Relaxed crystal structures

Hf3Co4Ge2Si2 (Immm), relaxed in r2SCAN:
{"group": "Immm", "cell": {"a": 3.785, "b": 6.444, "c": 12.72}, "sites": [["Hf", "2a", 0, 0, 0], ["Hf", "4j", 0.5, 0, 0.3695], ["Co", "8l", 0, 0.3025, 0.3206], ["Ge", "4h", 0, 0.2014, 0.5], ["Si", "4i", 0, 0, 0.2164]]}

Co2Ge (Pnma), relaxed in r2SCAN:
{"group": "Pnma", "cell": {"a": 4.988, "b": 3.819, "c": 7.144}, "sites": [["Co", "4c", 0.0365, 0.25, 0.2236], ["Co", "4c", 0.1743, 0.25, 0.5624], ["Ge", "4c", 0.2033, 0.25, 0.8954]]}

Hf2Co17 (R-3m), relaxed in r2SCAN:
{"group": "R-3m", "cell": {"a": 8.095, "c": 12.004}, "sites": [["Hf", "6c", 0, 0, 0.3405], ["Co", "6c", 0, 0, 0.0959], ["Co", "9d", 0.5, 0, 0.5], ["Co", "18f", 0.3033, 0, 0], ["Co", "18h", 0.1654, 0.8346, 0.4883]]}

Hf2Co7 (Fmmm), relaxed in r2SCAN:
{"group": "Fmmm", "cell": {"a": 4.545, "b": 8.482, "c": 12.003}, "sites": [["Hf", "8i", 0, 0, 0.3631], ["Co", "4a", 0, 0, 0], ["Co", "8e", 0.25, 0.25, 0], ["Co", "16m", 0, 0.1666, 0.1729]]}

Hf6Co16Si7 (Fm-3m), relaxed in r2SCAN:
{"group": "Fm-3m", "cell": {"a": 11.3}, "sites": [["Hf", "24e", 0.293, 0, 0], ["Co", "32f", 0.1197, 0.1197, 0.1197], ["Co", "32f", 0.3272, 0.3272, 0.3272], ["Si", "4a", 0, 0, 0], ["Si", "24d", 0, 0.25, 0.25]]}

Hf2Co (I4/mcm), relaxed in r2SCAN:
{"group": "I4/mcm", "cell": {"a": 6.236, "c": 5.531}, "sites": [["Hf", "8h", 0.1757, 0.6757, 0], ["Co", "4a", 0, 0, 0.25]]}

HfCoGe (Pnma), relaxed in r2SCAN:
{"group": "Pnma", "cell": {"a": 6.437, "b": 3.98, "c": 7.08}, "sites": [["Hf", "4c", 0.0019, 0.25, 0.2016], ["Co", "4c", 0.1523, 0.25, 0.5645], ["Ge", "4c", 0.2766, 0.25, 0.8935]]}
